Relaxed structures: La2NiGa8

In La2NiGa8, one Ga atom in 24 (site 2 of 3) was replaced by Al, Si or Zn. All runs used one cell of 33 atoms, in which the atoms and the lattice relaxed.

La2NiGa8 (Cmmm), relaxed in PBEsol:
{"group": "Cmmm", "cell": {"a": 6.108, "b": 6.119, "c": 11.348}, "sites": [["Ga", "4f", 0.25, 0.25, 0.5], ["Ga", "4l", 0, 0.5, 0.3003], ["Ga", "8m", 0.25, 0.25, 0.1132], ["La", "4k", 0, 0, 0.3031], ["Ni", "2a", 0, 0, 0]]}

Al substituting for Ga (site 2 of 3) in La2NiGa8 (Cmmm), 1 in 24, relaxed in PBEsol:
{"group": "Cmm2", "cell": {"a": 6.117, "b": 18.376, "c": 11.322}, "sites": [["Al", "2b", 0, 0.5, 0.3027], ["Ga", "2b", 0, 0.5, 0.6976], ["Ga", "4c", 0.25, 0.25, 0.1124], ["Ga", "4c", 0.25, 0.25, 0.5007], ["Ga", "4c", 0.25, 0.25, 0.8863], ["Ga", "4e", 0, 0.1661, 0.299], ["Ga", "4e", 0, 0.1667, 0.7022], ["Ga", "8f", 0.2436, 0.4187, 0.4985], ["Ga", "8f", 0.2471, 0.4174, 0.1143], ["Ga", "8f", 0.2496, 0.0835, 0.8872], ["La", "2a", 0, 0, 0.3028], ["La", "2a", 0, 0, 0.6964], ["La", "4e", 0, 0.3321, 0.3031], ["La", "4e", 0, 0.3335, 0.6966], ["Ni", "2a", 0, 0, 0.0001], ["Ni", "4e", 0, 0.3334, 0.9999]]}

Al substituting for Ga (site 2 of 3) in La2NiGa8 (Cmmm), 1 in 24, relaxed in r2SCAN (doubtful: the cells may differ in a second way, such as a distortion that only some of them made, so their differences needn't come from the stated change):
{"group": "Cmm2", "cell": {"a": 6.194, "b": 18.505, "c": 11.499}, "sites": [["Al", "2b", 0, 0.5, 0.3054], ["Ga", "2b", 0, 0.5, 0.6841], ["Ga", "4c", 0.25, 0.25, 0.1093], ["Ga", "4c", 0.25, 0.25, 0.5019], ["Ga", "4c", 0.25, 0.25, 0.8902], ["Ga", "4e", 0, 0.1657, 0.2671], ["Ga", "4e", 0, 0.1665, 0.7326], ["Ga", "8f", 0.226, 0.4235, 0.498], ["Ga", "8f", 0.2426, 0.4189, 0.1138], ["Ga", "8f", 0.2476, 0.4176, 0.8894], ["La", "2a", 0, 0, 0.305], ["La", "2a", 0, 0, 0.6948], ["La", "4e", 0, 0.331, 0.3029], ["La", "4e", 0, 0.3328, 0.6983], ["Ni", "2a", 0, 0, 0.0007], ["Ni", "4e", 0, 0.3353, 0.0005]]}

Si substituting for Ga (site 2 of 3) in La2NiGa8 (Cmmm), 1 in 24, relaxed in PBEsol:
{"group": "Cmm2", "cell": {"a": 6.094, "b": 18.316, "c": 11.365}, "sites": [["Ga", "2b", 0, 0.5, 0.7013], ["Ga", "4c", 0.25, 0.25, 0.1131], ["Ga", "4c", 0.25, 0.25, 0.4973], ["Ga", "4c", 0.25, 0.25, 0.8874], ["Ga", "4e", 0, 0.1665, 0.7093], ["Ga", "4e", 0, 0.1674, 0.2991], ["Ga", "8f", 0.2435, 0.4195, 0.4991], ["Ga", "8f", 0.2488, 0.4169, 0.8854], ["Ga", "8f", 0.2494, 0.4169, 0.1115], ["La", "2a", 0, 0, 0.3016], ["La", "2a", 0, 0, 0.6952], ["La", "4e", 0, 0.3328, 0.695], ["La", "4e", 0, 0.3358, 0.3019], ["Ni", "2a", 0, 0, 0.9994], ["Ni", "4e", 0, 0.3339, 0.9997], ["Si", "2b", 0, 0.5, 0.3126]]}

Zn substituting for Ga (site 2 of 3) in La2NiGa8 (Cmmm), 1 in 24, relaxed in PBEsol:
{"group": "Cmm2", "cell": {"a": 6.105, "b": 18.331, "c": 11.369}, "sites": [["Ga", "2b", 0, 0.5, 0.7108], ["Ga", "4c", 0.25, 0.25, 0.1144], ["Ga", "4c", 0.25, 0.25, 0.5008], ["Ga", "4c", 0.25, 0.25, 0.8872], ["Ga", "4e", 0, 0.1664, 0.69], ["Ga", "4e", 0, 0.1665, 0.3081], ["Ga", "8f", 0.2464, 0.4177, 0.5002], ["Ga", "8f", 0.2469, 0.0839, 0.1143], ["Ga", "8f", 0.2489, 0.0839, 0.8884], ["La", "2a", 0, 0, 0.3041], ["La", "2a", 0, 0, 0.6984], ["La", "4e", 0, 0.3331, 0.3039], ["La", "4e", 0, 0.3334, 0.698], ["Ni", "2a", 0, 0, 0.9994], ["Ni", "4e", 0, 0.3327, 0.0006], ["Zn", "2b", 0, 0.5, 0.2697]]}

Zn substituting for Ga (site 2 of 3) in La2NiGa8 (Cmmm), 1 in 24, relaxed in r2SCAN (doubtful: the cells may differ in a second way, such as a distortion that only some of them made, so their differences needn't come from the stated change):
{"group": "Cmm2", "cell": {"a": 6.233, "b": 18.449, "c": 11.477}, "sites": [["Ga", "2b", 0, 0.5, 0.7378], ["Ga", "4c", 0.25, 0.25, 0.1143], ["Ga", "4c", 0.25, 0.25, 0.501], ["Ga", "4c", 0.25, 0.25, 0.8883], ["Ga", "4e", 0, 0.1676, 0.6989], ["Ga", "4e", 0, 0.1684, 0.3006], ["Ga", "8f", 0.2207, 0.0968, 0.5009], ["Ga", "8f", 0.2353, 0.0868, 0.1121], ["Ga", "8f", 0.2479, 0.0833, 0.8907], ["La", "2a", 0, 0, 0.3066], ["La", "2a", 0, 0, 0.6961], ["La", "4e", 0, 0.3351, 0.6989], ["La", "4e", 0, 0.3358, 0.3037], ["Ni", "2a", 0, 0, 0.9995], ["Ni", "4e", 0, 0.3309, 0.0008], ["Zn", "2b", 0, 0.5, 0.2327]]}
